Relaxed point defects in HgCdMg2Se4 (P-4m2)

Each is one defect in a periodic cell, named by the atoms that it adds and removes. Nearby atoms may have rearranged, and its site needn't be the most stable one. Unless it was free, the lattice is the bulk crystal's, which may come from another functional.

Se in place of one Hg atom (Cd10Hg9Mg20Se41, charge +2), relaxed in r2SCAN+rVV10:
80
Lattice="8.5309 -4.2654 0 4.2654 8.5309 0 0 0 24.0538" pbc="T T T"
Se 8.509 -4.173 0.046
Se 4.253 0.001 0.031
Se 8.524 4.152 -0.001
Se 4.257 4.374 0.001
Se 8.525 -0.099 0.06
Se 8.53 -2.127 1.55
Hg 4.28 2.209 1.479
Hg 8.516 6.322 1.472
Hg 8.463 2.13 1.715
Hg 4.344 6.415 1.697
Se 6.432 -2.16 3.119
Se 10.671 2.135 3.147
Se 2.098 2.172 3.125
Se 6.305 2.123 3.181
Se 6.491 6.411 3.178
Cd 2.115 0.002 4.751
Cd 6.419 0.004 4.756
Cd 10.635 0.064 4.782
Cd 10.696 4.211 4.777
Cd 6.397 4.269 4.75
Se 4.266 0.001 6.24
Se 0.014 0.003 6.295
Se 8.52 0.001 6.297
Se 4.259 4.251 6.257
Se 8.541 4.283 6.252
Mg 4.263 -2.124 7.728
Mg 4.268 2.124 7.729
Mg 8.531 2.155 7.738
Mg 4.268 6.38 7.739
Mg 8.532 -2.132 7.762
Se 6.388 -2.128 9.141
Se 2.143 2.129 9.142
Se 6.397 2.138 9.134
Se 10.664 2.134 9.136
Se 6.401 6.393 9.135
Mg 2.135 -0.006 10.602
Mg 6.398 0.006 10.601
Mg 2.134 4.266 10.601
Mg 6.398 4.265 10.606
Mg 10.662 4.266 10.602
Se 0 0 12.025
Se 4.266 -0.001 12.028
Se 8.531 -0.002 12.025
Se 4.265 4.268 12.03
Se 8.531 4.261 12.029
Mg 8.531 -2.134 13.464
Mg 4.263 2.133 13.463
Mg 8.53 2.128 13.466
Mg 4.266 6.401 13.466
Mg 8.532 6.396 13.463
Se 6.398 -2.135 14.917
Se 2.132 2.129 14.917
Se 6.395 2.134 14.916
Se 10.664 2.131 14.917
Se 6.4 6.393 14.917
Mg 2.134 -0.005 16.324
Mg 6.393 0.001 16.322
Mg 2.144 4.262 16.324
Mg 6.397 4.263 16.331
Mg 10.651 4.264 16.325
Se 4.264 -0.004 17.786
Se 8.535 0.015 17.769
Se 4.269 4.255 17.797
Se 8.524 4.267 17.796
Se 4.259 8.506 17.774
Cd 8.536 -2.136 19.239
Cd 4.299 2.12 19.312
Cd 8.555 2.132 19.306
Cd 4.247 6.388 19.31
Cd 8.502 6.401 19.31
Se 6.416 -2.133 20.856
Se 2.118 2.12 20.859
Se 6.428 2.116 20.914
Se 10.663 2.122 20.935
Se 6.375 6.403 20.915
Hg 2.193 0.018 22.409
Hg 6.292 -0.032 22.4
Hg 2.203 4.21 22.401
Hg 6.386 4.259 22.436
Hg 10.568 4.301 22.389

Se in place of one Hg atom (Cd10Hg9Mg20Se41, charge +1, atomic moments summing to 0.7 μB), relaxed in r2SCAN+rVV10:
80
Lattice="8.5309 -4.2654 0 4.2654 8.5309 0 0 0 24.0538" pbc="T T T"
Se 4.253 -0.002 0.116
Se 8.512 4.206 0.061
Se 4.265 4.324 0.06
Se 8.597 -2.137 1.079
Hg 4.461 -2.187 1.686
Hg 8.473 2.104 1.707
Hg 4.078 2.185 1.684
Hg 4.322 6.431 1.7
Se 6.541 -2.15 3.239
Se 6.314 2.103 3.164
Se 10.664 2.135 3.164
Se 6.481 6.429 3.159
Se 2.006 2.155 3.257
Cd 6.396 4.269 4.703
Cd 2.135 0.002 4.779
Cd 6.392 -0.009 4.775
Cd 10.664 0.031 4.796
Cd 10.659 4.248 4.787
Se 4.265 0 6.313
Se 8.524 0.018 6.316
Se 4.29 4.271 6.286
Se 8.505 4.263 6.283
Se 4.266 8.516 6.314
Mg 8.531 -2.132 7.734
Mg 4.268 2.142 7.736
Mg 8.522 2.145 7.748
Mg 4.272 6.389 7.749
Mg 8.527 6.39 7.736
Se 6.397 -2.137 9.153
Se 2.134 2.137 9.153
Se 6.392 2.137 9.167
Se 10.663 2.133 9.157
Se 6.403 6.395 9.167
Mg 2.135 0.004 10.598
Mg 6.396 -0.004 10.597
Mg 10.66 0.001 10.601
Mg 6.397 4.266 10.612
Mg 10.666 4.265 10.601
Se 0.003 0 12.032
Se 4.265 -0.001 12.033
Se 8.527 -0.002 12.032
Se 4.261 4.267 12.036
Se 8.534 4.263 12.036
Mg 8.53 -2.134 13.462
Mg 4.264 2.132 13.461
Mg 8.531 2.129 13.463
Mg 4.265 6.4 13.463
Mg 8.53 6.397 13.461
Se 6.397 -2.139 14.908
Se 2.132 2.134 14.907
Se 6.397 2.128 14.908
Se 10.663 2.131 14.909
Se 6.398 6.398 14.909
Mg 2.134 0.002 16.32
Mg 6.394 -0.007 16.321
Mg 2.135 4.265 16.325
Mg 6.397 4.262 16.32
Mg 10.659 4.261 16.326
Se 0 0.001 17.764
Se 4.263 -0.003 17.764
Se 8.528 -0.009 17.763
Se 8.525 4.249 17.766
Se 4.267 4.272 17.766
Cd 8.537 -2.136 19.297
Cd 4.284 2.135 19.289
Cd 8.528 2.113 19.301
Cd 4.273 6.406 19.3
Cd 8.512 6.387 19.285
Se 6.387 -2.109 20.853
Se 2.146 2.106 20.86
Se 10.665 2.13 20.869
Se 6.402 2.157 20.888
Se 6.397 6.362 20.887
Hg 2.309 -0.033 22.404
Hg 6.186 0.021 22.401
Hg 2.307 4.242 22.375
Hg 10.451 4.29 22.361
Hg 6.387 4.259 22.508
Se 8.502 -4.225 23.886
Se 8.53 -0.046 23.892

Se in place of one Cd atom (Cd9Hg10Mg20Se41, charge +2), relaxed in r2SCAN+rVV10:
80
Lattice="8.5309 -4.2654 0 4.2654 8.5309 0 0 0 24.0538" pbc="T T T"
Se 8.531 -4.256 0.073
Se 8.521 -0.015 0.065
Hg 4.256 -2.09 1.612
Hg 4.273 2.09 1.617
Hg 8.533 2.198 1.621
Hg 4.26 6.32 1.621
Hg 8.532 -2.131 1.734
Se 6.397 6.39 3.147
Se 6.361 -2.128 3.175
Se 2.167 2.122 3.178
Se 6.398 2.137 3.151
Se 10.661 2.128 3.155
Cd 2.13 -0.024 4.749
Cd 6.399 0.015 4.746
Cd 2.136 4.268 4.746
Cd 6.398 4.266 4.739
Cd 10.658 4.256 4.742
Se 4.265 -0.002 6.27
Se 8.533 -0.003 6.267
Se 4.268 4.268 6.269
Se 8.528 4.26 6.269
Se 12.791 4.265 6.266
Mg 8.532 -2.134 7.709
Mg 4.265 2.132 7.707
Mg 8.532 2.129 7.71
Mg 4.266 6.399 7.71
Mg 8.534 6.395 7.708
Se 6.4 -2.133 9.132
Se 2.134 2.13 9.131
Se 6.398 2.13 9.131
Se 10.665 2.131 9.133
Se 6.401 6.399 9.13
Mg 2.138 -0.001 10.568
Mg 6.4 -0.001 10.568
Mg 2.138 4.262 10.566
Mg 6.401 4.265 10.564
Mg 10.665 4.266 10.566
Se 4.269 -0.002 12.022
Se 8.536 0 12.016
Se 4.271 4.261 12.018
Se 8.532 4.267 12.017
Se 4.267 8.527 12.015
Mg 8.536 -2.135 13.422
Mg 4.279 2.131 13.433
Mg 8.537 2.133 13.423
Mg 4.269 6.395 13.424
Mg 8.528 6.397 13.433
Se 6.404 -2.137 14.901
Se 2.136 2.134 14.9
Se 6.418 2.131 14.911
Se 10.668 2.131 14.913
Se 6.389 6.394 14.911
Mg 2.176 0.002 16.279
Mg 6.369 -0.007 16.282
Mg 2.178 4.259 16.289
Mg 6.403 4.262 16.317
Mg 10.629 4.268 16.29
Se 4.271 -0.001 17.769
Se 8.537 0.025 17.782
Se 8.539 4.248 17.772
Se 4.266 4.28 17.772
Se 4.273 8.503 17.779
Cd 4.398 -2.138 19.268
Cd 4.129 2.137 19.267
Se 8.533 -2.135 19.397
Cd 8.451 2.176 19.374
Cd 4.349 6.354 19.372
Se 6.268 2.131 20.833
Se 10.666 2.131 20.819
Se 6.528 6.39 20.837
Se 6.578 -2.172 20.907
Se 1.944 2.158 20.903
Hg 6.397 4.256 22.444
Hg 6.459 0.157 22.55
Hg 2.06 -0.184 22.568
Hg 10.627 0.207 22.617
Hg 10.691 4.055 22.619
Se 4.263 0.001 23.983
Se 4.282 4.217 24.019
Se 8.507 4.307 24.022

Se in place of one Cd atom (Cd9Hg10Mg20Se41, charge +1, atomic moments summing to 0.6 μB), relaxed in r2SCAN+rVV10:
80
Lattice="8.5309 -4.2654 0 4.2654 8.5309 0 0 0 24.0538" pbc="T T T"
Se 8.533 0.011 0.054
Se 4.26 8.515 0.059
Hg 4.277 -2.128 1.606
Hg 4.253 2.123 1.609
Hg 8.517 2.176 1.635
Hg 4.277 6.344 1.635
Hg 8.531 -2.132 1.661
Se 6.387 -2.135 3.18
Se 2.142 2.131 3.181
Se 6.38 2.135 3.173
Se 10.663 2.13 3.168
Se 6.416 6.392 3.171
Cd 2.135 -0.01 4.742
Cd 6.397 0.005 4.742
Cd 10.662 0.005 4.744
Cd 6.399 4.265 4.744
Cd 10.664 4.256 4.742
Se 0.002 -0.001 6.275
Se 4.266 -0.002 6.279
Se 8.529 -0.002 6.276
Se 4.265 4.267 6.279
Se 8.532 4.261 6.279
Mg 4.269 -2.135 7.711
Mg 8.532 -2.135 7.709
Mg 4.265 2.132 7.71
Mg 8.532 2.13 7.712
Mg 4.267 6.398 7.712
Se 6.402 -2.137 9.132
Se 2.132 2.134 9.131
Se 6.398 2.127 9.13
Se 10.666 2.131 9.132
Se 6.401 6.401 9.13
Mg 2.135 0.002 10.571
Mg 6.401 -0.005 10.571
Mg 10.662 0 10.572
Mg 6.4 4.264 10.562
Mg 10.671 4.262 10.573
Se 0.006 0.001 12.011
Se 4.268 -0.002 12.005
Se 8.531 -0.004 12.011
Se 4.269 4.269 11.998
Se 8.531 4.259 11.997
Mg 8.534 -2.134 13.443
Mg 4.275 2.138 13.421
Mg 8.528 2.132 13.432
Mg 4.274 6.396 13.432
Mg 8.528 6.39 13.421
Se 6.385 -2.131 14.873
Se 2.152 2.126 14.873
Se 6.397 2.148 14.887
Se 10.667 2.131 14.871
Se 6.405 6.378 14.887
Mg 2.148 -0.01 16.279
Mg 6.386 0.004 16.278
Mg 2.147 4.263 16.279
Mg 6.4 4.263 16.332
Mg 10.66 4.264 16.281
Se 8.54 -4.239 17.686
Se 8.529 -0.028 17.678
Se 4.268 -0.004 17.765
Se 4.25 4.269 17.77
Se 8.552 4.255 17.768
Cd 8.477 2.067 19.244
Cd 4.32 6.458 19.244
Cd 4.401 -2.139 19.277
Cd 4.131 2.131 19.277
Se 8.53 -2.109 19.763
Se 6.315 2.133 20.801
Se 10.664 2.127 20.78
Se 6.483 6.389 20.801
Se 6.481 -2.16 21.08
Se 2.05 2.143 21.079
Hg 6.397 4.26 22.395
Hg 2.094 -0.211 22.561
Hg 6.431 0.194 22.554
Hg 10.662 0.227 22.592
Hg 10.662 4.021 22.598
Se 4.264 -0.002 24.044
Se 4.307 4.247 24.036
Se 8.485 4.275 24.037

Mg in place of one Se atom (Cd10Hg10Mg21Se39, charge +2), loosely relaxed in r2SCAN+rVV10:
80
Lattice="8.5309 -4.2654 0 4.2654 8.5309 0 0 0 24.0538" pbc="T T T"
Se 8.576 -0.437 0.054
Se 4.256 0.178 0.093
Se 8.515 4.154 0.144
Se 4.295 4.637 0.151
Hg 8.79 -2.918 1.218
Hg 4.538 7.125 1.242
Mg 10.562 4.234 1.606
Hg 4.185 -1.922 1.709
Hg 8.554 1.59 1.688
Hg 4.278 2.44 1.688
Se 6.497 -2.212 3.087
Se 6.44 2.101 3.147
Se 2.072 2.171 3.071
Se 10.781 2.162 3.088
Se 6.316 6.43 3.161
Cd 6.369 -0.014 4.747
Cd 2.174 0.071 4.704
Cd 2.114 4.225 4.75
Cd 6.411 4.262 4.702
Cd 10.634 4.25 4.873
Se 8.514 -0.001 6.246
Se 4.269 4.265 6.223
Se 0.042 0.01 6.258
Se 4.266 -0.006 6.274
Se 8.48 4.266 6.306
Mg 8.536 -2.133 7.729
Mg 4.278 2.145 7.719
Mg 8.524 2.119 7.742
Mg 4.28 6.398 7.705
Mg 4.258 -2.125 7.754
Se 6.405 -2.131 9.134
Se 2.144 2.141 9.124
Se 6.396 2.134 9.143
Se 10.677 2.132 9.114
Se 6.389 6.402 9.144
Mg 2.136 0.011 10.591
Mg 6.402 0 10.598
Mg 2.146 4.271 10.586
Mg 6.406 4.268 10.6
Mg 10.676 4.261 10.585
Se 0.007 0.006 12.023
Se 4.268 0.002 12.022
Se 8.543 0.005 12.015
Se 4.273 4.27 12.024
Se 8.545 4.265 12.018
Mg 4.276 -2.132 13.449
Mg 8.54 -2.124 13.451
Mg 4.275 2.136 13.452
Mg 8.548 2.133 13.453
Mg 4.28 6.402 13.453
Se 6.407 -2.129 14.908
Se 2.142 2.147 14.907
Se 6.411 2.135 14.905
Se 10.68 2.127 14.913
Se 6.413 6.4 14.911
Mg 2.148 0.011 16.301
Mg 6.413 0.004 16.313
Mg 2.152 4.267 16.332
Mg 6.406 4.264 16.314
Mg 10.675 4.265 16.305
Se 0.016 0.012 17.768
Se 4.275 0.038 17.771
Se 8.54 -0.018 17.786
Se 8.546 4.239 17.772
Se 4.289 4.281 17.8
Cd 4.296 -2.126 19.223
Cd 8.595 -2.152 19.31
Cd 8.578 2.108 19.296
Cd 4.308 2.154 19.32
Cd 4.294 6.436 19.295
Se 6.415 -2.053 20.866
Se 6.457 2.061 20.937
Se 10.702 2.1 20.92
Se 2.175 2.221 20.934
Se 6.445 6.315 20.882
Hg 2.615 -0.027 22.139
Hg 10.099 4.323 22.132
Hg 6.08 4.141 22.406
Hg 6.425 -0.019 22.614
Hg 2.169 4.325 22.607

Mg in place of one Se atom (Cd10Hg10Mg21Se39, charge +4), loosely relaxed in r2SCAN+rVV10:
80
Lattice="8.5309 -4.2654 0 4.2654 8.5309 0 0 0 24.0538" pbc="T T T"
Se 4.305 4.559 0.291
Hg 8.026 6.397 0.763
Hg 8.038 1.968 1.052
Hg 4.374 2.187 1.564
Mg 10.209 4.21 1.788
Hg 8.558 -1.679 2.181
Hg 4.363 6.261 2.858
Se 6.178 -2.206 3.104
Se 6.477 2.07 3.141
Se 10.441 2.129 3.205
Se 6.789 6.365 3.206
Se 2.273 2.164 3.254
Cd 2.248 0.01 4.828
Cd 6.396 -0.002 4.82
Cd 6.553 4.173 4.795
Cd 2.168 4.132 5.032
Cd 10.687 4.329 5.008
Se 0.105 -0.02 6.295
Se 8.502 -0.026 6.329
Se 4.403 4.3 6.277
Se 4.333 0.004 6.353
Se 8.552 4.247 6.42
Mg 8.572 -2.164 7.815
Mg 4.34 2.167 7.798
Mg 4.333 6.401 7.813
Mg 4.3 -2.121 7.853
Mg 8.564 2.093 7.851
Se 2.193 2.147 9.136
Se 6.45 -2.148 9.177
Se 6.436 2.133 9.198
Se 10.724 2.116 9.154
Se 6.436 6.413 9.199
Mg 2.179 0.029 10.633
Mg 6.44 -0.01 10.642
Mg 10.707 4.247 10.633
Mg 2.181 4.261 10.631
Mg 6.44 4.271 10.65
Se 0.045 0.011 12.03
Se 4.307 -0.002 12.038
Se 8.58 -0.002 12.031
Se 4.304 4.273 12.043
Se 8.578 4.273 12.037
Mg 4.291 2.135 13.443
Mg 8.592 2.134 13.439
Mg 4.339 6.41 13.447
Mg 4.308 -2.129 13.458
Mg 8.546 -2.129 13.453
Se 6.428 -2.134 14.93
Se 2.151 2.119 14.892
Se 6.442 2.141 14.858
Se 10.734 2.166 14.882
Se 6.455 6.418 14.929
Mg 6.361 0.031 16.24
Mg 2.177 4.28 16.202
Mg 6.494 4.254 16.24
Mg 2.121 0.017 16.301
Mg 10.738 4.263 16.296
Se 8.544 0.085 17.631
Se 4.327 4.247 17.641
Se 4.257 0.064 17.766
Se 8.604 4.201 17.767
Se 0.029 0.015 17.862
Cd 4.381 -2.134 19.109
Cd 8.698 -1.982 19.133
Cd 4.415 2.214 19.226
Cd 4.382 6.3 19.188
Cd 8.723 2.076 19.26
Se 6.503 -1.877 20.759
Se 2.229 2.492 20.847
Se 6.525 6.162 20.82
Se 10.805 1.807 20.924
Se 6.509 2.091 20.899
Hg 2.213 0.056 21.278
Hg 10.703 4.244 21.282
Hg 5.826 4.023 22.401
Hg 5.813 0.066 22.457
Hg 2.099 4.184 23.05
Se 8.799 4.141 23.779
Se 3.701 0.245 23.924
Se 8.226 -0.346 23.967

Mg in place of one Se atom (Cd10Hg10Mg21Se39, charge -2), relaxed in r2SCAN+rVV10:
80
Lattice="8.5309 -4.2654 0 4.2654 8.5309 0 0 0 24.0538" pbc="T T T"
Se 8.61 -0.241 0.079
Se 4.282 4.549 0.123
Hg 5.064 7.284 0.857
Hg 4.255 2.209 1.326
Hg 8.653 -2.723 1.431
Mg 10.769 4.245 1.352
Hg 8.432 1.98 1.498
Hg 8.204 6.34 1.607
Se 10.762 2.214 3.008
Se 6.326 2.085 3.135
Se 2.197 2.165 3.135
Se 6.219 -2.212 3.19
Se 6.217 6.343 3.338
Cd 10.674 0.056 4.588
Cd 2.172 0.033 4.67
Cd 6.342 -0.034 4.665
Cd 6.402 4.174 4.732
Cd 10.584 4.198 4.759
Se 8.532 0.006 6.221
Se 8.523 -4.248 6.282
Se 4.26 0.011 6.339
Se 4.213 4.271 6.296
Se 8.495 4.219 6.386
Mg 8.521 -2.115 7.655
Mg 8.516 2.072 7.722
Mg 4.236 2.154 7.705
Mg 4.26 6.415 7.672
Mg 8.515 6.397 7.705
Se 6.399 -2.121 9.149
Se 2.101 2.142 9.162
Se 6.376 2.128 9.172
Se 10.664 2.125 9.161
Se 6.38 6.402 9.163
Mg 2.12 0.007 10.582
Mg 6.383 -0.002 10.594
Mg 10.663 0.003 10.595
Mg 6.4 4.268 10.586
Mg 10.662 4.272 10.568
Se 8.521 -4.259 12.026
Se 4.251 -0.007 12.034
Se 8.524 0.015 12.029
Se 4.269 4.26 12.031
Se 8.537 4.278 12.027
Mg 4.266 -2.132 13.498
Mg 8.52 -2.121 13.471
Mg 4.261 2.126 13.48
Mg 8.544 2.148 13.483
Mg 4.277 6.399 13.468
Se 6.404 -2.129 14.913
Se 2.119 2.134 14.885
Se 6.401 2.134 14.885
Se 10.686 2.131 14.892
Se 6.393 6.397 14.911
Mg 2.1 0.01 16.372
Mg 6.421 0.015 16.374
Mg 2.145 4.261 16.363
Mg 6.385 4.254 16.374
Mg 10.706 4.259 16.379
Se 4.258 0.05 17.708
Se 8.543 4.197 17.708
Se 0.009 0.003 17.814
Se 8.556 0.023 17.759
Se 4.259 4.239 17.775
Cd 4.282 -2.142 19.216
Cd 8.554 -2.077 19.421
Cd 4.28 2.112 19.42
Cd 8.61 2.128 19.427
Cd 4.177 6.357 19.424
Se 6.331 -2.1 20.783
Se 6.445 6.257 20.755
Se 6.441 2.023 20.927
Se 2.17 2.118 20.961
Se 10.652 2.315 21.012
Hg 6.167 4.164 22.43
Hg 1.836 -0.191 22.481
Hg 10.708 0.115 22.471
Hg 6.44 -0.161 22.613
Hg 11.862 4.658 22.61
Se 4.173 -0.049 24.003
Se 8.624 4.225 24.032

Mg in place of one Se atom (Cd10Hg10Mg21Se39, charge +1, atomic moments summing to 0.6 μB), loosely relaxed in r2SCAN+rVV10:
80
Lattice="8.5309 -4.2654 0 4.2654 8.5309 0 0 0 24.0538" pbc="T T T"
Se 8.604 -0.175 0.022
Se 4.229 0.138 0.166
Se 8.625 4.201 0.189
Se 4.391 4.542 0.189
Hg 4.845 7.319 0.452
Hg 8.715 -2.712 0.909
Mg 10.703 4.255 1.625
Hg 4.124 2.39 1.805
Hg 4.061 -1.909 1.916
Hg 8.577 1.684 1.883
Se 10.958 2.174 3.032
Se 6.458 -2.205 3.12
Se 1.896 2.164 3.125
Se 6.064 6.415 3.11
Se 6.384 2.097 3.215
Cd 2.114 0 4.666
Cd 2.147 4.274 4.708
Cd 6.403 4.319 4.704
Cd 6.382 -0.056 4.779
Cd 10.65 4.204 4.86
Se 0.022 0.008 6.319
Se 4.221 -0.027 6.261
Se 8.548 0.016 6.267
Se 4.26 4.265 6.268
Se 8.49 4.26 6.309
Mg 8.544 -2.117 7.73
Mg 4.253 2.12 7.699
Mg 8.507 2.125 7.742
Mg 4.267 6.393 7.73
Mg 8.513 6.401 7.738
Se 6.399 -2.126 9.136
Se 6.372 2.123 9.148
Se 10.655 2.13 9.142
Se 2.141 2.134 9.153
Se 6.391 6.392 9.165
Mg 2.133 0.002 10.595
Mg 6.396 -0.006 10.592
Mg 2.142 4.267 10.59
Mg 6.4 4.255 10.593
Mg 10.669 4.267 10.576
Se 8.529 -4.264 12.022
Se 4.268 -0.008 12.028
Se 8.535 0 12.017
Se 4.272 4.266 12.027
Se 8.54 4.26 12.017
Mg 8.535 -2.129 13.447
Mg 4.282 2.129 13.446
Mg 8.549 2.13 13.448
Mg 4.282 6.399 13.451
Mg 8.538 6.389 13.451
Se 6.405 -2.13 14.901
Se 2.145 2.133 14.883
Se 6.417 2.13 14.896
Se 10.682 2.133 14.901
Se 6.411 6.389 14.907
Mg 2.147 0.005 16.302
Mg 6.409 0.003 16.32
Mg 2.16 4.259 16.308
Mg 6.419 4.253 16.326
Mg 10.687 4.268 16.314
Se 0.027 0.019 17.766
Se 4.268 0.027 17.762
Se 8.558 -0.031 17.754
Se 4.284 4.259 17.781
Se 8.562 4.257 17.77
Cd 4.315 -2.114 19.274
Cd 8.603 -2.143 19.344
Cd 4.257 2.139 19.345
Cd 8.666 2.101 19.275
Cd 4.341 6.422 19.292
Se 6.486 2.006 20.842
Se 6.431 -2.023 20.889
Se 10.755 2.111 20.912
Se 6.456 6.246 20.902
Se 2.163 2.142 20.997
Hg 10.141 4.334 22.161
Hg 2.452 -0.137 22.326
Hg 6.072 3.986 22.402
Hg 2.297 4.314 22.631
Hg 6.37 0.038 22.679

Mg in place of one Se atom (Cd10Hg10Mg21Se39, charge +3, atomic moments summing to 0.6 μB), relaxed in r2SCAN+rVV10:
80
Lattice="8.5309 -4.2654 0 4.2654 8.5309 0 0 0 24.0538" pbc="T T T"
Se 4.338 4.471 0.157
Hg 8.184 6.46 1.073
Hg 8.212 1.929 1.313
Hg 4.291 2.179 1.54
Mg 10.264 4.232 1.822
Hg 8.498 -1.769 2.131
Hg 4.326 6.048 2.354
Se 6.123 -2.197 3.176
Se 2.236 2.146 3.25
Se 6.376 2.091 3.171
Se 10.443 2.164 3.236
Se 6.678 6.382 3.259
Cd 2.208 0.011 4.837
Cd 6.514 4.189 4.805
Cd 6.383 0.056 4.861
Cd 2.183 4.159 4.969
Cd 10.686 4.293 5.04
Se 0.091 -0.007 6.344
Se 8.525 -0.023 6.324
Se 4.373 4.291 6.309
Se 4.3 0.001 6.376
Se 8.528 4.239 6.431
Mg 4.294 -2.128 7.845
Mg 8.569 -2.143 7.821
Mg 8.564 2.088 7.844
Mg 4.323 2.159 7.804
Mg 4.326 6.394 7.817
Se 6.441 -2.143 9.184
Se 2.184 2.148 9.162
Se 6.432 2.126 9.198
Se 10.717 2.118 9.169
Se 6.434 6.406 9.207
Mg 2.178 0.021 10.631
Mg 6.436 -0.009 10.638
Mg 2.181 4.264 10.635
Mg 6.443 4.263 10.641
Mg 10.708 4.252 10.627
Se 0.044 0.009 12.025
Se 4.306 0.001 12.034
Se 8.575 -0.001 12.026
Se 4.309 4.271 12.035
Se 8.579 4.267 12.029
Mg 4.306 -2.132 13.443
Mg 8.554 -2.128 13.443
Mg 4.297 2.137 13.441
Mg 8.583 2.133 13.436
Mg 4.329 6.408 13.439
Se 6.428 -2.133 14.895
Se 2.158 2.129 14.872
Se 6.44 2.144 14.854
Se 10.723 2.149 14.863
Se 6.451 6.415 14.895
Mg 6.386 0.022 16.235
Mg 2.173 4.274 16.219
Mg 6.471 4.264 16.241
Mg 2.145 0.016 16.274
Mg 10.719 4.261 16.265
Se 8.547 0.036 17.632
Se 4.319 4.266 17.647
Se 4.274 0.063 17.728
Se 8.593 4.219 17.727
Se 0.029 0.009 17.771
Cd 4.353 -2.125 19.106
Cd 8.6 -2.056 19.144
Cd 8.605 2.079 19.22
Cd 4.37 2.207 19.216
Cd 4.308 6.355 19.174
Se 6.454 -1.903 20.767
Se 10.737 1.865 20.845
Se 2.179 2.434 20.781
Se 6.477 6.22 20.756
Se 6.479 2.103 20.852
Hg 10.517 4.259 21.513
Hg 2.333 0.059 21.552
Hg 6.187 4.152 22.413
Hg 6.099 0.095 22.54
Hg 2.142 4.23 22.812
Se 3.858 0.181 23.891
Se 8.803 4.176 23.858
Se 8.347 -0.29 23.995

Mg in place of one Se atom (Cd10Hg10Mg21Se39, charge -1, atomic moments summing to 0.6 μB), relaxed in r2SCAN+rVV10:
80
Lattice="8.5309 -4.2654 0 4.2654 8.5309 0 0 0 24.0538" pbc="T T T"
Se 8.561 -0.22 0.061
Se 4.321 4.597 0.155
Hg 4.6 7.362 0.94
Hg 8.595 -2.608 1.406
Hg 4.211 2.264 1.423
Hg 8.433 2.025 1.47
Mg 10.643 4.316 1.543
Hg 8.209 6.32 1.531
Se 6.332 2.113 3.11
Se 2.123 2.186 3.129
Se 10.697 2.21 3.074
Se 6.158 6.426 3.143
Se 6.202 -2.185 3.209
Cd 2.147 0.028 4.641
Cd 10.613 0.052 4.648
Cd 6.342 4.268 4.627
Cd 6.329 0.027 4.694
Cd 10.573 4.217 4.829
Se 8.489 0.012 6.249
Se 8.53 -4.25 6.274
Se 4.221 0.011 6.303
Se 4.214 4.288 6.253
Se 8.41 4.256 6.325
Mg 8.508 -2.121 7.679
Mg 8.483 2.117 7.71
Mg 4.228 2.164 7.685
Mg 4.249 6.412 7.681
Mg 8.492 6.404 7.707
Se 6.377 -2.13 9.139
Se 2.103 2.145 9.148
Se 10.639 2.135 9.135
Se 6.354 2.128 9.16
Se 6.366 6.399 9.163
Mg 2.121 0.008 10.584
Mg 6.383 -0.006 10.591
Mg 10.657 0.009 10.585
Mg 6.389 4.262 10.593
Mg 10.655 4.267 10.577
Se 4.253 -0.012 12.033
Se 8.526 -0.004 12.028
Se 4.258 4.255 12.035
Se 8.529 4.262 12.031
Se 12.786 4.262 12.026
Mg 8.542 -2.138 13.479
Mg 4.265 2.119 13.483
Mg 8.551 2.128 13.481
Mg 4.286 6.392 13.475
Mg 8.544 6.39 13.491
Se 6.418 -2.148 14.918
Se 2.137 2.107 14.921
Se 6.41 2.113 14.895
Se 10.691 2.112 14.906
Se 6.411 6.398 14.92
Mg 6.42 4.248 16.349
Mg 2.149 -0.015 16.413
Mg 6.432 -0.009 16.37
Mg 2.157 4.244 16.372
Mg 10.743 4.241 16.372
Se 8.576 4.194 17.715
Se 0.035 -0.004 17.846
Se 4.312 -0.019 17.785
Se 8.561 0.003 17.787
Se 4.299 4.228 17.762
Cd 8.644 6.313 19.294
Cd 8.584 -2.083 19.436
Cd 4.339 2.113 19.386
Cd 8.592 2.134 19.396
Cd 4.256 6.327 19.401
Se 6.511 6.332 20.796
Se 6.419 -2.247 20.937
Se 2.235 2.151 20.935
Se 6.463 2.064 20.961
Se 10.675 2.182 20.979
Hg 12.091 4.261 22.212
Hg 6.165 4.254 22.406
Hg 6.425 -0.134 22.536
Hg 2.228 4.288 22.546
Hg 1.974 -0.082 22.577
Se 4.17 0.006 24.036
Se 8.735 4.232 23.955
